Hexagonal W4GaGeC2 from first principles

This crystal was derived from V4GaGeC2 (P-6m2; itself a constructed crystal) by replacing V by W.

Structure relaxed by r2SCAN in our DFT code. Relaxed separately: PBEsol (our DFT code).

Computing times, on virtual CPUs of a shared Intel Xeon server
Method | k-points | One run
r2SCAN (our DFT code) | 15×15×3 | 94 s on 1 CPU
PBEsol (our DFT code) | 15×15×3 | 67 s on 1 CPU
rSCAN (GPAW) | 15×15×3 | not given
MS0 (VASP) | 15×15×3 | not given
HSE06 (our DFT code) | 12×12×3 | 81 s on 6 CPUs
One run is the wall time to compute the 8-atom cell from scratch, at fixed geometry with those k-points, plus any analysis of its bands, orbitals and charges, which differs between methods.

The formation energy's elemental references include diamond-cubic C. The resistivity is only the part that phonons cause in a perfect, ordered crystal, by the Boltzmann equation with harmonic phonons and no thermal expansion. In tests, half of 74 compounds measured 1.1 to 2 times r2SCAN's value, or 1.2 to 2.1 times PBEsol's, in part from their defects. A quarter measured more, carbides often several times as much, and a few about a third less than was computed. Spin-orbit coupling is left out, and can matter with W: in tests with Ta, W, Re, Ir and Pt, leaving it out put the resistivity 4 to 36% low. With a mean free path under about 3 nm a real metal's resistivity begins to saturate. That is left out, and may be why PBEsol puts titanium's and vanadium's about 25% high. Vanadium's is 60% high in r2SCAN, which makes its coupling too strong. The mean over directions is the inverse of the mean conductivity, and is near a polycrystal's value.

{"space_group": "P-6m2 (No. 187)", "abc_angstrom": [3.118, 3.118, 12.638], "angles": [90, 90, 120], "sites": [["C", "2h", 0.3333, 0.6667, 0.2535], ["W", "2i", 0.6667, 0.3333, 0.3441], ["W", "2g", 0, 0, 0.165], ["Ga", "1e", 0.6667, 0.3333, 0], ["Ge", "1b", 0, 0, 0.5]]}

Formation energy (eV/atom): r2SCAN gives 0.130, PBEsol gives 0.046
Volume per atom (Å³): r2SCAN gives 13.30, PBEsol gives 13.12
Resistivity from phonons at 300 K (mean over directions), in μΩ cm: r2SCAN gives 40.5, PBEsol gives 30.8
Bulk modulus (GPa): PBEsol gives 240

It has no band gap in r2SCAN, and the states at the Fermi level are mainly W d. It has none in HSE06 either.

At 0 K, r2SCAN finds no imaginary vibration in a supercell of 400 atoms. In r2SCAN it is unstable against its elements.